Relaxed structures: Sr3C

Hydrostatic pressure was applied to Sr3C. The atoms and the lattice relaxed at each pressure.

Sr3C (Cmme), unstable to distortion according to a learned potential, relaxed in N12 (VASP):
{"group": "Cmme", "cell": {"a": 6.776, "b": 21.518, "c": 3.924}, "sites": [["C", "4a", 0.25, 0, 0], ["Sr", "4g", 0, 0.25, 0.2396], ["Sr", "8m", 0, 0.0703, 0.6825]]}

Sr3C (Cmme), unstable to distortion according to a learned potential, relaxed in optB88-vdW (CP2K):
{"group": "Cmme", "cell": {"a": 6.869, "b": 21.6, "c": 3.964}, "sites": [["C", "4a", 0.25, 0, 0], ["Sr", "4g", 0, 0.25, 0.2423], ["Sr", "8m", 0, 0.0704, 0.6881]]}

Sr3C (Cmme), at 0.5 GPa, relaxed in r2SCAN (our DFT code):
{"group": "Cmme", "cell": {"a": 6.776, "b": 21.533, "c": 3.906}, "sites": [["C", "4a", 0.25, 0, 0], ["Sr", "4g", 0, 0.25, 0.2379], ["Sr", "8m", 0, 0.0694, 0.6691]]}

Sr3C (Cmme), at 0.5 GPa, relaxed in PBEsol (our DFT code):
{"group": "Cmme", "cell": {"a": 6.643, "b": 21.076, "c": 3.812}, "sites": [["C", "4a", 0.25, 0, 0], ["Sr", "4g", 0, 0.25, 0.2411], ["Sr", "8m", 0, 0.0702, 0.6629]]}

Sr3C (Cmme), at 0.5 GPa, relaxed in N12 (VASP):
{"group": "Cmme", "cell": {"a": 6.714, "b": 21.259, "c": 3.864}, "sites": [["C", "4a", 0.25, 0, 0], ["Sr", "4g", 0, 0.25, 0.2381], ["Sr", "8m", 0, 0.071, 0.6724]]}

Sr3C (Cmme), at 0.5 GPa, relaxed in HSE06 (our DFT code):
{"group": "Cmme", "cell": {"a": 6.738, "b": 21.735, "c": 3.96}, "sites": [["C", "4a", 0.25, 0, 0], ["Sr", "4g", 0, 0.25, 0.2399], ["Sr", "8m", 0, 0.0685, 0.6757]]}

Sr3C (Cmme), at 0.5 GPa, relaxed in optB88-vdW (CP2K):
{"group": "Cmme", "cell": {"a": 6.8, "b": 21.35, "c": 3.91}, "sites": [["C", "4a", 0.25, 0, 0], ["Sr", "4g", 0, 0.25, 0.2411], ["Sr", "8m", 0, 0.0711, 0.6787]]}

Sr3C (Cmme), at 1 GPa, relaxed in r2SCAN (our DFT code):
{"group": "Cmme", "cell": {"a": 6.718, "b": 21.303, "c": 3.856}, "sites": [["C", "4a", 0.25, 0, 0], ["Sr", "4g", 0, 0.25, 0.2369], ["Sr", "8m", 0, 0.07, 0.6606]]}

Sr3C (Cmme), at 1 GPa, relaxed in PBEsol (our DFT code):
{"group": "Cmme", "cell": {"a": 6.589, "b": 20.858, "c": 3.771}, "sites": [["C", "4a", 0.25, 0, 0], ["Sr", "4g", 0, 0.25, 0.2409], ["Sr", "8m", 0, 0.0709, 0.6558]]}

Sr3C (Cmme), at 1 GPa, relaxed in N12 (VASP):
{"group": "Cmme", "cell": {"a": 6.659, "b": 21.034, "c": 3.815}, "sites": [["C", "4a", 0.25, 0, 0], ["Sr", "4g", 0, 0.25, 0.2371], ["Sr", "8m", 0, 0.0716, 0.6638]]}

Sr3C (Cmme), at 1 GPa, relaxed in HSE06 (our DFT code):
{"group": "Cmme", "cell": {"a": 6.688, "b": 21.479, "c": 3.908}, "sites": [["C", "4a", 0.25, 0, 0], ["Sr", "4g", 0, 0.25, 0.2385], ["Sr", "8m", 0, 0.0693, 0.6678]]}

Sr3C (Cmme), at 1 GPa, relaxed in optB88-vdW (CP2K):
{"group": "Cmme", "cell": {"a": 6.739, "b": 21.123, "c": 3.863}, "sites": [["C", "4a", 0.25, 0, 0], ["Sr", "4g", 0, 0.25, 0.2403], ["Sr", "8m", 0, 0.0718, 0.6705]]}

Sr3C (Cmme), at 1.5 GPa, relaxed in r2SCAN (our DFT code):
{"group": "Cmme", "cell": {"a": 6.668, "b": 21.104, "c": 3.814}, "sites": [["C", "4a", 0.25, 0, 0], ["Sr", "4g", 0, 0.25, 0.2365], ["Sr", "8m", 0, 0.0706, 0.6536]]}

Sr3C (Cmme), at 1.5 GPa, relaxed in PBEsol (our DFT code):
{"group": "Cmme", "cell": {"a": 6.541, "b": 20.664, "c": 3.735}, "sites": [["C", "4a", 0.25, 0, 0], ["Sr", "4g", 0, 0.25, 0.2408], ["Sr", "8m", 0, 0.0715, 0.6498]]}

Sr3C (Cmme), at 1.5 GPa, relaxed in N12 (VASP):
{"group": "Cmme", "cell": {"a": 6.611, "b": 20.824, "c": 3.772}, "sites": [["C", "4a", 0.25, 0, 0], ["Sr", "4g", 0, 0.25, 0.2365], ["Sr", "8m", 0, 0.0721, 0.6563]]}

Sr3C (Cmme), at 1.5 GPa, relaxed in HSE06 (our DFT code):
{"group": "Cmme", "cell": {"a": 6.642, "b": 21.261, "c": 3.863}, "sites": [["C", "4a", 0.25, 0, 0], ["Sr", "4g", 0, 0.25, 0.2374], ["Sr", "8m", 0, 0.0699, 0.6609]]}

Sr3C (Cmme), at 1.5 GPa, relaxed in optB88-vdW (CP2K):
{"group": "Cmme", "cell": {"a": 6.687, "b": 20.923, "c": 3.823}, "sites": [["C", "4a", 0.25, 0, 0], ["Sr", "4g", 0, 0.25, 0.2398], ["Sr", "8m", 0, 0.0723, 0.6637]]}

Sr3C (Cmme), at 2 GPa, relaxed in r2SCAN (our DFT code):
{"group": "Cmme", "cell": {"a": 6.621, "b": 20.929, "c": 3.777}, "sites": [["C", "4a", 0.25, 0, 0], ["Sr", "4g", 0, 0.25, 0.2363], ["Sr", "8m", 0, 0.0711, 0.6474]]}

Sr3C (Cmme), at 2 GPa, relaxed in PBEsol (our DFT code):
{"group": "Cmme", "cell": {"a": 6.499, "b": 20.488, "c": 3.703}, "sites": [["C", "4a", 0.25, 0, 0], ["Sr", "4g", 0, 0.25, 0.241], ["Sr", "8m", 0, 0.072, 0.6447]]}

Sr3C (Cmme), at 2 GPa, relaxed in HSE06 (our DFT code):
{"group": "Cmme", "cell": {"a": 6.6, "b": 21.07, "c": 3.824}, "sites": [["C", "4a", 0.25, 0, 0], ["Sr", "4g", 0, 0.25, 0.2366], ["Sr", "8m", 0, 0.0704, 0.6549]]}

Sr3C (Cmme), at 2 GPa, relaxed in optB88-vdW (CP2K):
{"group": "Cmme", "cell": {"a": 6.638, "b": 20.741, "c": 3.786}, "sites": [["C", "4a", 0.25, 0, 0], ["Sr", "4g", 0, 0.25, 0.2398], ["Sr", "8m", 0, 0.0729, 0.6574]]}
